Relaxed structures from a DFT study of an O vacancy near the interface of amorphous ZrO2 on amorphous Al2O3

They can include metastable forms and reference structures, such as a clean host or a free molecule. Learned potentials proposed many of the starting structures, and made any amorphous part.

A periodic cell (Al52O157Zr40, charge -2), relaxed in r2SCAN:
249
Lattice="11 0 0 0 11 0 0 0 23.5601" pbc="T T T"
O 0.722 4.49 0.059
Zr 0.056 6.561 0.121
Al 3.297 7.123 0.075
Zr 4.63 2.221 0.432
O 6.912 7.172 0.397
Zr 1.127 9.472 0.354
O 2.349 0.159 0.525
O 9.623 3.062 0.475
O 3.751 5.406 0.527
Zr 8.147 1.747 0.816
O 10.168 8.372 0.911
Zr 4.495 9.955 1.035
Zr 8.039 8.644 1.187
O 1.7 7.542 1.257
O 4.373 7.767 1.413
O 8.554 10.891 1.417
O 7.448 4.957 1.49
O 0.853 1.905 1.614
O 6.296 9.745 1.754
Zr 5.408 5.814 1.861
O 4.404 1.044 2.003
O 5.012 3.663 1.974
Zr 0.036 3.784 2.106
O 10.372 5.823 2.051
O 0.759 9.874 2.299
O 7.027 1.688 2.623
Zr 2.06 0.575 2.742
O 3.321 9.855 2.698
Zr 10.503 8.027 2.935
O 1.711 4.221 2.974
Zr 8.447 5.48 3.184
Zr 2.949 7.907 3.212
O 8.572 9.075 3.227
O 6.729 6.791 3.282
Zr 7.396 10.766 3.32
O 3.954 6.156 3.353
O 9.566 3.611 3.537
Zr 5.188 2.416 3.589
O 1.263 6.918 3.941
O 3.295 1.623 4.107
O 7.021 4.025 4.152
O 8.963 0.675 4.337
O 9.473 6.94 4.42
O 0.965 0.745 4.451
Zr 2.662 4.949 4.535
O 6.121 9.664 4.528
O 4.446 3.983 4.697
O 0.052 9.02 4.825
Zr 7.496 7.96 4.913
Zr 8.395 2.558 4.961
O 3.452 8.376 5.114
O 6.394 1.692 5.237
Zr 10.398 10.775 5.535
O 1.731 3.417 5.608
O 7.51 6.084 5.788
Zr 0.23 7.176 5.784
O 8.626 9.449 5.821
Zr 2.316 1.435 5.948
Zr 6.016 4.595 5.94
O 1.858 5.928 6.214
Zr 4.759 9.433 6.171
O 4.132 0.412 6.312
O 10.077 2.005 6.268
O 10.302 5.47 6.509
O 7.849 3.571 6.666
O 6.441 8.336 6.67
O 1.314 10.868 6.781
O 4.884 3.252 7.127
Zr 0.763 4.168 7.253
Zr 5.758 1.394 7.406
O 0.956 8.1 7.446
O 7.78 0.79 7.572
Zr 8.492 5.422 7.6
O 9.948 10.504 7.622
Zr 7.844 9.562 7.691
O 1.645 2.374 7.91
O 6.46 5.276 7.997
Zr 2.773 6.966 7.951
O 8.875 7.564 7.996
O 3.676 8.804 8.005
O 5.814 10.351 7.999
Zr 9.51 1.639 8.204
O 10.035 3.753 8.439
Zr 0.743 9.904 8.46
O 1.456 5.472 8.654
O 3.971 1.036 8.948
Zr 5.027 4.282 8.928
O 6.142 2.447 9.183
O 0.04 0.821 9.509
O 4.1 6.085 9.506
Zr 4.31 10.091 9.572
O 8.62 5.597 9.65
O 8.469 9.564 9.684
Zr 2.209 1.789 9.806
O 3.183 3.667 9.849
O 2.178 10.443 9.883
Zr 9.425 7.528 10.002
O 8.911 2.18 10.109
O 0.07 8.745 10.069
O 2.294 7.423 10.247
O 5.804 8.535 10.177
Zr 9.602 4.053 10.606
Zr 2.108 5.322 10.575
O 0.794 3.702 10.685
O 5.774 0.01 10.784
O 5.588 4.119 11.042
Zr 5.542 1.987 11.058
O 10.665 6.101 11.128
Zr 4.514 7.29 11.118
Zr 7.245 9.701 11.261
Zr 10.153 0.836 11.426
O 3.642 1.634 11.488
O 3.67 9.114 11.502
Zr 1.552 8.97 11.576
O 8.402 7.903 11.667
O 1.231 1.421 11.806
O 8.201 0.395 11.99
O 8.255 4.483 12.173
O 3.235 5.964 12.246
O 10.121 2.7 12.282
Al 6.531 4.851 12.267
O 6.169 6.588 12.251
O 10.912 10.099 12.314
Al 0.825 3.151 12.399
Al 2.696 1.222 12.934
O 6.428 2.148 12.911
Al 10.767 6.296 12.892
O 1.135 7.471 13.057
O 0.648 4.779 13.228
Al 7.528 7.385 13.175
O 6.923 9.13 13.24
O 2.086 10.462 13.407
Al 8.094 1.394 13.52
O 2.189 2.905 13.556
O 9.102 6.349 13.721
Al 2.738 6.622 13.84
O 4.203 0.66 13.859
O 9.777 0.737 13.911
O 6.612 4.651 14.04
Al 8.397 4.577 14.125
Al 0.283 10.677 14.059
O 3.548 8.205 14.186
Al 5.588 1.572 14.377
Al 3.553 10.021 14.436
O 8.63 2.85 14.483
O 6.999 0.527 14.732
O 4.367 5.893 14.701
Al 1.511 4.068 14.847
O 6.763 7.295 14.945
Al 6.841 9.767 14.88
O 0.838 1.188 15.082
Al 10.197 2.112 15.109
Al 4.914 7.556 15.216
Al 5.407 4.649 15.304
O 1.929 5.812 15.257
O 10.801 9.632 15.406
O 5.203 2.86 15.538
O 10.822 3.813 15.502
O 5.179 9.514 15.472
O 8.21 9.184 15.834
O 8.414 5.205 15.974
O 3.011 10.742 15.964
Al 8.193 7.303 16.096
Al 2.17 1.299 16.227
O 2.374 3.162 16.171
O 9.968 7.072 16.392
O 9.62 1.21 16.525
Al 9.323 10.409 16.543
Al 10.212 5.162 16.607
Al 0.045 8.444 16.689
O 4.342 7.397 16.884
Al 2.208 6.212 16.995
O 5.854 4.883 17.063
Al 4.357 10.274 17.155
O 5.237 0.749 17.347
Al 5.474 2.412 17.294
O 1.621 7.895 17.316
O 7.221 2.817 17.545
Al 7.637 4.619 17.505
O 0.675 5.479 17.543
O 7.368 7.16 17.694
Al 8.481 1.622 17.769
O 10.331 9.678 17.823
O 8.009 10.939 17.824
O 2.433 1.506 17.935
Al 2.511 3.347 17.96
Al 5.633 7.634 18.026
O 9.546 4.302 18.083
O 3.167 5.162 18.056
O 5.573 9.362 18.225
O 2.996 10.042 18.383
O 4.361 3.14 18.544
Al 4.876 4.964 18.616
Al 2.154 8.626 18.847
Al 6.95 10.163 18.959
O 1.13 3.516 19.122
Al 0.114 5.027 19.223
O 7.61 5.077 19.245
O 9.136 1.996 19.332
Al 2.67 0.467 19.441
O 5.312 6.561 19.355
Al 10.677 10.334 19.443
Al 8.022 6.902 19.464
O 9.764 6.768 19.609
O 0.842 0.586 19.746
Al 8.794 3.782 19.765
O 7.694 8.768 19.754
O 0.689 8.939 19.789
O 1.144 6.194 20.142
O 3.056 7.889 20.136
O 6.704 0.389 20.273
O 2.725 1.974 20.448
Al 0.97 2.269 20.369
O 5.32 4.387 20.386
Al 3.956 3.182 20.563
Al 0.023 7.505 20.553
O 9.435 10.706 20.61
Al 8.276 1.213 20.738
O 10.226 4.216 20.717
O 3.733 10.607 20.746
O 7.828 2.981 21.043
Al 2.705 6.287 20.991
Al 5.7 6.018 21.151
O 7.275 6.867 21.184
O 2.981 4.503 21.325
Al 5.268 0.242 21.436
Al 3.96 8.844 21.366
Al 7.236 8.603 21.474
O 5.047 2.176 21.554
O 5.656 9.326 21.646
Al 6.365 3.378 21.831
O 4.326 6.918 21.905
O 0.425 2.385 22.063
O 0.064 8.032 22.223
Al 9.469 10.519 22.391
O 8.438 0.941 22.496
Al 10.333 3.84 22.53
O 6.338 4.983 22.537
O 1.962 6.348 22.637
O 8.361 9.183 22.665
O 9.395 5.493 22.915
O 3.126 8.9 23.013
O 0.043 10.94 23.038
Al 2.497 4.534 23.101
O 5.103 0.32 23.207
O 2.76 2.763 23.409
Al 7.699 5.679 23.424
Al 1.262 1.507 23.451
O 6.572 2.634 23.486

A periodic cell (Al52O157Zr40, charge -1, net moment 1 μB), relaxed in r2SCAN:
249
Lattice="11 0 0 0 11 0 0 0 23.5601" pbc="T T T"
Al 7.758 5.626 0.014
O 0.738 4.505 0.055
Zr 0.054 6.539 0.184
Zr 1.124 9.465 0.335
Zr 4.622 2.222 0.45
O 9.619 3.082 0.431
O 2.333 0.13 0.489
O 3.881 5.346 0.488
O 7.026 7.156 0.521
Zr 8.123 1.809 0.841
O 9.961 8.219 0.987
Zr 7.967 8.838 1.043
Zr 4.435 9.98 1.044
O 4.359 7.724 1.441
O 8.531 10.916 1.366
O 1.431 7.617 1.457
O 0.854 1.904 1.593
O 7.445 4.867 1.609
O 6.256 9.756 1.762
O 4.307 1.008 1.999
O 4.974 3.601 2.034
Zr 5.453 5.704 1.954
Zr 10.982 3.773 2.078
O 10.274 5.814 2.091
O 0.607 9.937 2.255
O 6.92 1.586 2.581
Zr 2.014 0.582 2.743
O 3.198 9.803 2.656
Zr 10.644 8.085 2.942
O 1.643 4.238 2.981
O 8.497 8.932 3.092
Zr 2.988 7.84 3.227
O 9.489 3.389 3.385
O 3.947 6.072 3.383
O 6.697 6.684 3.355
Zr 7.407 10.755 3.392
Zr 8.397 5.294 3.491
Zr 5.16 2.338 3.631
O 1.252 6.952 3.971
O 3.257 1.583 4.113
O 9.02 0.655 4.231
O 6.87 3.891 4.17
O 9.491 6.965 4.375
O 0.953 0.732 4.461
O 6.096 9.6 4.488
Zr 2.626 4.885 4.554
O 4.376 3.89 4.751
O 0.031 9.026 4.799
Zr 7.495 7.917 4.872
Zr 8.373 2.528 4.982
O 3.47 8.343 5.105
O 6.44 1.506 5.195
Zr 10.38 10.798 5.531
O 1.68 3.374 5.617
O 7.58 5.96 5.67
O 8.572 9.507 5.73
Zr 0.2 7.159 5.809
Zr 2.316 1.401 5.971
Zr 5.936 4.596 5.96
O 1.833 5.907 6.206
Zr 4.775 9.405 6.164
O 4.142 0.383 6.296
O 10.029 1.943 6.272
O 10.295 5.429 6.478
O 6.462 8.265 6.631
O 7.757 3.506 6.708
O 1.306 10.848 6.782
O 4.885 3.219 7.143
Zr 0.76 4.148 7.273
Zr 5.77 1.362 7.424
O 0.959 8.088 7.439
O 7.775 0.751 7.625
Zr 8.486 5.334 7.576
O 9.934 10.46 7.602
Zr 7.852 9.52 7.653
O 1.629 2.348 7.917
Zr 2.775 6.947 7.94
O 8.9 7.529 7.926
O 6.428 5.306 7.951
O 3.686 8.776 7.988
O 5.823 10.298 7.962
Zr 9.496 1.605 8.231
O 10.008 3.733 8.413
Zr 0.73 9.888 8.467
O 1.447 5.47 8.651
O 3.977 1.004 8.912
Zr 5.042 4.263 8.949
O 6.15 2.434 9.197
O 0.02 0.782 9.513
O 4.102 6.068 9.505
O 8.603 5.572 9.619
O 8.461 9.515 9.646
Zr 4.312 10.064 9.56
Zr 2.232 1.773 9.802
O 3.187 3.657 9.823
O 2.18 10.432 9.869
Zr 9.416 7.505 9.966
O 8.919 2.18 10.126
O 0.062 8.724 10.066
O 2.296 7.415 10.231
O 5.806 8.52 10.17
Zr 9.6 4.06 10.619
Zr 2.117 5.319 10.57
O 0.795 3.705 10.672
O 5.791 10.996 10.743
O 5.594 4.104 11.05
Zr 5.585 1.965 11.081
O 10.643 6.092 11.119
Zr 4.52 7.28 11.116
Zr 7.26 9.69 11.241
Zr 10.165 0.844 11.446
O 3.674 1.627 11.471
O 3.674 9.108 11.486
O 8.4 7.886 11.639
Zr 1.556 8.966 11.571
O 1.257 1.431 11.792
O 8.207 0.391 11.987
O 8.257 4.483 12.177
O 3.236 5.965 12.24
O 10.143 2.711 12.293
Al 6.53 4.841 12.282
O 6.17 6.579 12.251
O 10.931 10.107 12.313
Al 0.847 3.162 12.392
Al 2.72 1.232 12.927
O 6.454 2.155 12.928
Al 10.767 6.301 12.882
O 1.136 7.476 13.04
O 0.669 4.793 13.218
Al 7.534 7.385 13.159
O 6.939 9.133 13.221
O 2.105 10.473 13.409
Al 8.11 1.39 13.531
O 2.214 2.921 13.546
O 9.104 6.358 13.716
O 4.229 0.665 13.843
Al 2.739 6.63 13.834
O 9.796 0.743 13.906
O 6.614 4.642 14.055
Al 8.403 4.583 14.14
Al 0.308 10.687 14.061
O 3.555 8.213 14.176
Al 5.608 1.573 14.387
Al 3.572 10.033 14.438
O 8.646 2.855 14.487
O 7.013 0.521 14.738
O 4.372 5.886 14.688
Al 1.527 4.094 14.841
O 6.767 7.315 14.933
Al 6.852 9.755 14.871
O 0.863 1.212 15.065
Al 10.223 2.134 15.1
Al 4.915 7.553 15.202
Al 5.4 4.639 15.313
O 1.934 5.841 15.263
O 10.825 9.653 15.415
O 10.838 3.841 15.502
O 5.186 9.521 15.47
O 5.211 2.839 15.569
O 8.23 9.196 15.828
O 8.428 5.227 15.969
O 3.047 10.788 15.966
Al 8.209 7.316 16.075
Al 2.184 1.336 16.222
O 2.388 3.195 16.17
O 9.982 7.092 16.392
O 9.668 1.238 16.524
Al 9.336 10.436 16.537
Al 10.237 5.192 16.614
Al 0.054 8.464 16.701
O 4.319 7.384 16.866
Al 2.243 6.252 17
O 5.851 4.905 17.063
Al 4.352 10.294 17.169
Al 5.496 2.409 17.33
O 1.626 7.924 17.348
O 5.277 0.739 17.46
O 7.239 2.855 17.547
Al 7.637 4.667 17.503
O 0.697 5.522 17.563
Al 8.518 1.673 17.749
O 7.37 7.165 17.668
O 10.335 9.699 17.829
O 8.013 10.999 17.779
O 2.453 1.539 17.931
Al 2.517 3.382 17.963
Al 5.626 7.625 17.998
O 9.556 4.356 18.091
O 3.172 5.18 18.073
O 5.551 9.348 18.207
O 2.989 10.062 18.398
O 4.38 3.162 18.566
Al 4.882 4.977 18.623
Al 2.139 8.655 18.883
Al 6.903 10.247 18.878
O 1.136 3.55 19.127
Al 0.124 5.066 19.237
O 7.611 5.127 19.248
O 9.148 2.042 19.323
O 5.307 6.575 19.343
Al 2.674 0.502 19.437
Al 8.047 6.967 19.424
Al 10.674 10.367 19.44
O 9.781 6.829 19.631
O 0.848 0.614 19.732
O 7.72 8.867 19.654
Al 8.79 3.825 19.759
O 0.679 8.975 19.84
O 1.126 6.215 20.233
O 3.043 7.913 20.179
O 6.694 0.424 20.257
Al 0.97 2.293 20.358
O 5.326 4.415 20.424
O 2.727 2.003 20.451
Al 3.957 3.21 20.581
Al 0.019 7.545 20.62
O 9.439 10.779 20.601
Al 8.258 1.267 20.715
O 10.221 4.248 20.718
O 3.729 10.643 20.761
O 7.803 3.015 21.013
Al 2.705 6.307 21.031
Al 5.79 6.048 21.121
O 7.293 6.981 21.115
O 2.974 4.531 21.349
Al 7.255 8.709 21.35
Al 5.27 0.29 21.439
Al 3.971 8.899 21.357
O 5.046 2.207 21.581
O 5.668 9.37 21.633
Al 6.367 3.43 21.84
O 4.405 6.932 21.886
O 0.428 2.396 22.053
O 0.109 8.063 22.314
Al 9.469 10.629 22.367
O 8.417 1.019 22.494
Al 10.344 3.858 22.508
O 6.463 5.047 22.52
O 8.354 9.277 22.591
O 2.053 6.398 22.748
O 9.416 5.506 22.945
O 3.176 8.874 23.043
O 0.04 10.946 23.042
Al 2.525 4.539 23.128
O 5.103 0.328 23.222
Al 1.263 1.51 23.434
O 2.76 2.76 23.416
O 6.555 2.688 23.503
Al 3.563 7.069 23.525

A periodic cell (Al52O157Zr40, charge +1, net moment 1 μB), relaxed in r2SCAN:
249
Lattice="11 0 0 0 11 0 0 0 23.5601" pbc="T T T"
O 0.723 4.49 0.075
Zr 0.047 6.521 0.158
Zr 1.128 9.455 0.296
Zr 4.604 2.226 0.432
O 2.336 0.129 0.482
O 9.602 3.071 0.484
O 3.878 5.335 0.478
O 6.979 7.15 0.486
Zr 8.091 1.798 0.794
O 9.919 8.151 0.981
Zr 7.961 8.8 0.984
Zr 4.42 9.977 1.008
O 8.498 10.899 1.342
O 4.34 7.715 1.419
O 1.391 7.612 1.458
O 0.83 1.883 1.6
O 7.479 4.913 1.562
O 6.239 9.702 1.736
Zr 5.433 5.73 1.906
O 4.325 1.014 1.997
O 5.004 3.621 2.049
Zr 0.003 3.746 2.098
O 10.233 5.75 2.075
O 0.592 9.935 2.222
O 3.198 9.802 2.639
Zr 2.009 0.567 2.735
O 6.957 1.597 2.658
O 1.694 4.241 2.91
Zr 10.67 8.097 2.916
O 8.521 8.914 3.063
Zr 3.004 7.841 3.213
O 6.755 6.701 3.305
Zr 7.422 10.694 3.266
Zr 8.392 5.35 3.356
O 3.974 6.078 3.36
Zr 5.13 2.35 3.621
O 9.595 3.537 3.591
O 1.295 6.893 3.953
O 3.235 1.64 4.095
O 7.099 3.924 4.14
O 8.928 0.58 4.343
O 9.517 6.951 4.33
O 0.945 0.706 4.451
Zr 2.631 4.874 4.5
O 6.169 9.719 4.532
O 4.459 3.979 4.748
O 0.104 9.007 4.76
Zr 7.533 7.91 4.896
Zr 8.448 2.45 5.003
O 3.537 8.338 5.072
O 6.314 1.912 5.389
O 1.694 3.392 5.588
Zr 10.409 10.736 5.574
O 7.592 5.96 5.661
Zr 0.256 7.144 5.778
O 8.692 9.361 5.793
Zr 2.288 1.402 5.97
Zr 6.122 4.365 5.965
O 1.931 5.909 6.222
Zr 4.78 9.431 6.172
O 4.126 0.403 6.274
O 10.088 1.915 6.257
O 10.327 5.46 6.482
O 6.454 8.275 6.616
O 7.942 3.519 6.699
O 1.288 10.829 6.781
O 4.822 3.278 7.237
Zr 0.78 4.149 7.279
O 0.922 8.106 7.435
Zr 5.702 1.369 7.486
O 7.754 0.777 7.551
Zr 8.529 5.413 7.599
O 9.914 10.492 7.631
Zr 7.851 9.536 7.673
O 1.656 2.35 7.894
O 6.434 5.274 7.865
Zr 2.697 7.041 8.029
O 8.876 7.519 7.967
O 3.668 8.826 7.978
O 5.82 10.306 7.965
Zr 9.473 1.635 8.227
O 10.046 3.75 8.422
Zr 0.708 9.928 8.515
O 1.446 5.458 8.662
O 3.976 1.004 8.908
Zr 5.094 4.274 9.017
O 6.169 2.443 9.228
O 0.02 0.814 9.507
O 4.143 6.086 9.497
O 8.577 5.567 9.637
O 8.451 9.522 9.648
Zr 4.303 10.07 9.585
Zr 2.227 1.793 9.817
O 3.217 3.672 9.807
O 2.174 10.459 9.883
Zr 9.414 7.504 10
O 8.911 2.189 10.117
O 0.061 8.728 10.075
O 2.289 7.416 10.198
O 5.806 8.531 10.171
Zr 9.604 4.063 10.636
Zr 2.13 5.302 10.579
O 5.789 0.002 10.74
O 0.831 3.686 10.671
Zr 5.598 1.956 11.126
O 5.601 4.099 11.08
O 10.637 6.081 11.121
Zr 4.542 7.284 11.133
Zr 7.258 9.699 11.259
Zr 10.159 0.854 11.46
O 3.673 1.637 11.465
O 3.666 9.104 11.478
Zr 1.547 8.97 11.605
O 8.406 7.901 11.657
O 1.259 1.425 11.797
O 8.193 0.408 11.987
O 8.261 4.476 12.185
O 3.238 5.975 12.224
O 10.153 2.725 12.282
Al 6.54 4.84 12.311
O 6.183 6.578 12.252
O 10.931 10.112 12.309
Al 0.862 3.157 12.4
Al 2.724 1.226 12.932
Al 10.766 6.293 12.891
O 6.451 2.157 12.957
O 1.134 7.473 13.029
O 0.692 4.796 13.205
Al 7.54 7.387 13.177
O 6.928 9.134 13.225
O 2.105 10.461 13.41
Al 8.106 1.385 13.553
O 2.227 2.916 13.55
O 9.106 6.351 13.718
O 4.242 0.646 13.82
Al 2.748 6.616 13.836
O 9.805 0.754 13.884
O 6.616 4.633 14.074
Al 0.308 10.69 14.068
Al 8.406 4.579 14.167
O 3.562 8.203 14.159
Al 5.602 1.555 14.408
Al 3.58 10.024 14.442
O 8.648 2.849 14.492
O 4.373 5.869 14.669
O 7.012 0.509 14.751
Al 1.531 4.096 14.846
O 6.766 7.313 14.933
Al 6.843 9.743 14.883
O 0.864 1.212 15.062
Al 10.227 2.136 15.102
Al 4.912 7.537 15.198
Al 5.388 4.617 15.321
O 1.937 5.843 15.262
O 10.816 9.65 15.406
O 10.836 3.849 15.491
O 5.176 9.509 15.477
O 5.199 2.813 15.592
O 8.224 9.186 15.834
O 8.426 5.222 15.977
O 3.063 10.811 15.961
Al 8.206 7.311 16.083
Al 2.178 1.342 16.226
O 2.383 3.197 16.172
O 9.979 7.087 16.39
O 9.666 1.231 16.516
Al 9.327 10.429 16.541
Al 10.24 5.197 16.618
Al 0.051 8.459 16.691
O 4.295 7.348 16.854
Al 2.258 6.259 17.001
O 5.839 4.897 17.066
Al 4.336 10.297 17.183
O 1.621 7.927 17.343
Al 5.495 2.39 17.354
O 5.305 0.712 17.523
Al 7.626 4.673 17.509
O 7.235 2.857 17.553
O 0.704 5.522 17.561
Al 8.517 1.674 17.741
O 7.353 7.145 17.665
O 8.012 -0.001 17.78
O 10.332 9.689 17.822
O 2.447 1.542 17.935
Al 2.503 3.385 17.962
Al 5.606 7.605 17.987
O 9.558 4.369 18.105
O 3.164 5.173 18.088
O 5.515 9.323 18.202
O 2.965 10.07 18.398
O 4.368 3.148 18.577
Al 4.872 4.963 18.622
Al 6.853 10.266 18.843
Al 2.12 8.659 18.876
O 1.129 3.547 19.13
Al 0.117 5.057 19.229
O 9.138 2.045 19.32
O 7.598 5.124 19.261
O 5.295 6.565 19.341
Al 2.648 0.505 19.439
Al 8.027 6.972 19.421
Al 10.66 10.365 19.424
O 9.755 6.844 19.641
O 7.669 8.871 19.633
O 0.823 0.62 19.73
Al 8.783 3.824 19.761
O 0.669 8.982 19.848
O 1.1 6.209 20.241
O 3.026 7.904 20.167
O 6.673 0.419 20.26
Al 0.941 2.295 20.36
O 5.311 4.403 20.422
O 2.698 1.994 20.473
Al 3.933 3.2 20.568
Al 0.004 7.55 20.611
O 9.42 10.773 20.584
Al 8.241 1.261 20.694
O 10.219 4.228 20.725
O 3.713 10.638 20.762
O 7.795 3.01 21.024
Al 2.688 6.296 21.01
Al 5.773 6.048 21.098
O 7.279 6.985 21.129
O 2.958 4.523 21.349
Al 7.228 8.72 21.324
Al 3.958 8.894 21.335
Al 5.253 0.287 21.433
O 5.019 2.206 21.594
O 5.646 9.37 21.663
Al 6.34 3.433 21.809
O 4.388 6.929 21.872
O 0.402 2.384 22.069
O 0.108 8.063 22.319
Al 9.47 10.622 22.336
O 8.415 1.013 22.483
Al 10.325 3.839 22.515
O 6.427 5.043 22.508
O 8.349 9.271 22.568
O 2.039 6.384 22.748
O 9.409 5.492 22.924
O 3.156 8.869 23.034
O 0.032 10.935 23.038
Al 2.507 4.532 23.119
O 5.112 0.342 23.227
Al 1.253 1.501 23.428
O 2.737 2.757 23.433
O 6.538 2.707 23.504
Al 7.742 5.649 23.492
Al 3.555 7.059 23.496

A periodic cell (Al52O157Zr40), relaxed in r2SCAN:
249
Lattice="11 0 0 0 11 0 0 0 23.5601" pbc="T T T"
O 0.723 4.508 0.097
Zr 0.031 6.539 0.179
Zr 1.122 9.473 0.32
Zr 4.622 2.239 0.432
O 2.329 0.14 0.491
O 9.612 3.08 0.499
O 3.855 5.358 0.489
O 6.988 7.183 0.508
Zr 8.108 1.787 0.793
O 9.916 8.177 1.005
Zr 7.951 8.86 1.036
Zr 4.426 9.99 1.028
O 4.339 7.732 1.424
O 8.523 10.908 1.36
O 1.395 7.621 1.454
O 0.848 1.911 1.619
O 7.467 4.931 1.578
O 6.235 9.767 1.774
Zr 5.415 5.735 1.913
O 4.299 1.03 1.991
O 5.009 3.628 2.023
Zr 0.011 3.771 2.14
O 10.214 5.763 2.085
O 0.602 9.946 2.248
O 6.924 1.596 2.544
Zr 2.031 0.589 2.75
O 3.199 9.811 2.651
Zr 10.66 8.123 2.94
O 1.675 4.272 2.978
O 8.484 8.953 3.094
Zr 2.987 7.852 3.229
O 6.714 6.681 3.341
Zr 8.367 5.339 3.379
O 3.962 6.088 3.369
Zr 7.39 10.764 3.386
Zr 5.172 2.334 3.606
O 9.555 3.566 3.605
O 1.25 6.968 3.959
O 3.278 1.599 4.117
O 9.027 0.648 4.239
O 7.013 3.901 4.18
O 9.482 6.969 4.328
O 0.972 0.73 4.466
O 6.111 9.601 4.499
Zr 2.676 4.888 4.577
O 4.459 3.916 4.713
O 0.042 9.026 4.799
Zr 7.518 7.932 4.88
Zr 8.396 2.463 5.026
O 6.471 1.49 5.141
O 3.481 8.344 5.097
O 1.738 3.376 5.617
Zr 10.405 10.787 5.554
O 7.611 5.973 5.669
O 8.605 9.49 5.744
Zr 0.202 7.15 5.801
Zr 2.334 1.387 5.984
Zr 5.99 4.598 5.955
O 1.846 5.914 6.193
Zr 4.787 9.394 6.175
O 4.16 0.375 6.291
O 10.062 1.925 6.274
O 10.303 5.415 6.455
O 6.48 8.263 6.637
O 7.828 3.504 6.693
O 1.314 10.831 6.78
O 4.937 3.214 7.12
Zr 0.772 4.139 7.266
O 0.963 8.081 7.432
Zr 5.764 1.344 7.457
O 7.785 0.761 7.591
Zr 8.517 5.359 7.591
O 9.943 10.461 7.616
Zr 7.866 9.521 7.665
O 1.634 2.335 7.906
O 6.457 5.291 7.938
Zr 2.777 6.949 7.938
O 8.924 7.518 7.929
O 3.692 8.774 7.984
O 5.839 10.286 7.971
Zr 9.51 1.608 8.246
O 10.031 3.734 8.417
Zr 0.739 9.88 8.481
O 1.459 5.456 8.637
O 3.987 0.994 8.899
Zr 5.061 4.252 8.945
O 6.159 2.423 9.202
O 0.03 0.782 9.518
O 4.12 6.059 9.493
O 8.609 5.571 9.628
O 8.465 9.508 9.648
Zr 4.317 10.055 9.571
Zr 2.233 1.769 9.806
O 3.207 3.647 9.793
O 2.189 10.434 9.868
Zr 9.425 7.499 9.983
O 8.923 2.178 10.124
O 0.072 8.716 10.07
O 2.305 7.405 10.211
O 5.812 8.518 10.17
Zr 9.611 4.059 10.631
Zr 2.138 5.308 10.559
O 0.822 3.697 10.672
O 5.794 10.995 10.742
O 5.604 4.1 11.043
Zr 5.59 1.961 11.095
O 10.647 6.083 11.123
Zr 4.533 7.27 11.114
Zr 7.263 9.688 11.25
Zr 10.17 0.841 11.458
O 3.675 1.627 11.466
O 3.676 9.096 11.48
O 8.408 7.887 11.648
Zr 1.56 8.954 11.584
O 1.264 1.425 11.794
O 8.206 0.392 11.985
O 8.262 4.474 12.176
O 3.239 5.96 12.23
O 6.179 6.572 12.247
O 10.156 2.715 12.286
Al 6.536 4.834 12.284
O 10.939 10.102 12.311
Al 0.862 3.159 12.395
Al 2.726 1.225 12.93
O 6.454 2.153 12.935
Al 10.771 6.292 12.889
O 1.14 7.468 13.035
O 0.678 4.788 13.221
Al 7.537 7.378 13.165
O 6.936 9.128 13.222
O 2.109 10.466 13.412
Al 8.111 1.384 13.537
O 2.224 2.914 13.551
O 9.107 6.347 13.717
O 4.239 0.653 13.833
Al 2.748 6.617 13.834
O 9.805 0.746 13.891
O 6.615 4.634 14.056
Al 8.404 4.578 14.15
Al 0.312 10.684 14.064
O 3.558 8.206 14.17
Al 5.608 1.564 14.393
Al 3.578 10.027 14.442
O 8.648 2.849 14.485
O 7.014 0.513 14.74
O 4.373 5.876 14.677
Al 1.527 4.093 14.846
O 6.766 7.309 14.933
Al 6.847 9.747 14.874
O 0.862 1.209 15.069
Al 10.225 2.132 15.1
Al 4.913 7.543 15.2
Al 5.397 4.627 15.312
O 1.937 5.84 15.264
O 10.818 9.648 15.408
O 10.836 3.84 15.505
O 5.181 9.514 15.474
O 5.208 2.826 15.577
O 8.223 9.189 15.832
O 8.425 5.22 15.975
O 3.054 10.801 15.965
Al 8.204 7.312 16.081
Al 2.18 1.34 16.226
O 2.386 3.196 16.174
O 9.977 7.087 16.392
O 9.659 1.231 16.517
Al 9.328 10.43 16.538
Al 10.236 5.193 16.618
Al 0.05 8.46 16.693
O 4.305 7.362 16.86
Al 2.249 6.256 17.001
O 5.841 4.899 17.065
Al 4.339 10.301 17.18
Al 5.492 2.405 17.341
O 1.621 7.927 17.345
O 5.288 0.73 17.493
Al 7.628 4.671 17.509
O 7.235 2.857 17.552
O 0.699 5.524 17.564
Al 8.512 1.67 17.744
O 7.357 7.154 17.668
O 10.334 9.694 17.823
O 8.01 10.995 17.785
O 2.443 1.543 17.937
Al 2.505 3.386 17.966
Al 5.612 7.619 17.992
O 9.558 4.369 18.107
O 3.164 5.18 18.086
O 5.525 9.338 18.206
O 2.969 10.072 18.402
O 4.37 3.158 18.575
Al 4.873 4.974 18.623
Al 2.123 8.661 18.879
Al 6.872 10.254 18.864
O 1.129 3.553 19.134
Al 0.116 5.063 19.235
O 9.141 2.044 19.319
O 7.599 5.126 19.258
O 5.3 6.575 19.345
Al 2.651 0.51 19.443
Al 8.025 6.969 19.43
Al 10.665 10.369 19.427
O 9.755 6.841 19.646
O 0.826 0.625 19.74
O 7.675 8.862 19.653
Al 8.786 3.826 19.764
O 0.669 8.982 19.847
O 1.102 6.218 20.238
O 3.028 7.912 20.172
O 6.675 0.422 20.258
Al 0.944 2.304 20.372
O 5.308 4.417 20.426
O 2.702 2.005 20.469
Al 3.934 3.212 20.577
Al 0 7.553 20.62
O 9.421 10.767 20.582
Al 8.244 1.263 20.696
O 10.218 4.231 20.735
O 3.713 10.647 20.764
O 7.789 3.013 21.011
Al 2.683 6.307 21.021
Al 5.764 6.057 21.114
O 7.278 6.98 21.138
Al 3.953 8.903 21.346
Al 5.254 0.294 21.436
O 2.955 4.533 21.355
Al 7.23 8.713 21.35
O 5.024 2.214 21.587
O 5.645 9.373 21.655
Al 6.347 3.442 21.817
O 4.379 6.938 21.884
O 0.413 2.4 22.081
O 0.085 8.071 22.323
Al 9.47 10.616 22.34
O 8.422 1.013 22.473
Al 10.325 3.851 22.539
O 6.421 5.054 22.522
O 8.342 9.279 22.587
O 2.024 6.399 22.745
O 9.4 5.501 22.933
O 3.148 8.882 23.037
O 0.029 10.944 23.043
Al 2.5 4.544 23.13
O 5.11 0.344 23.225
Al 1.259 1.522 23.448
O 2.748 2.771 23.433
O 6.553 2.708 23.486
Al 7.734 5.677 23.512
Al 3.533 7.08 23.511
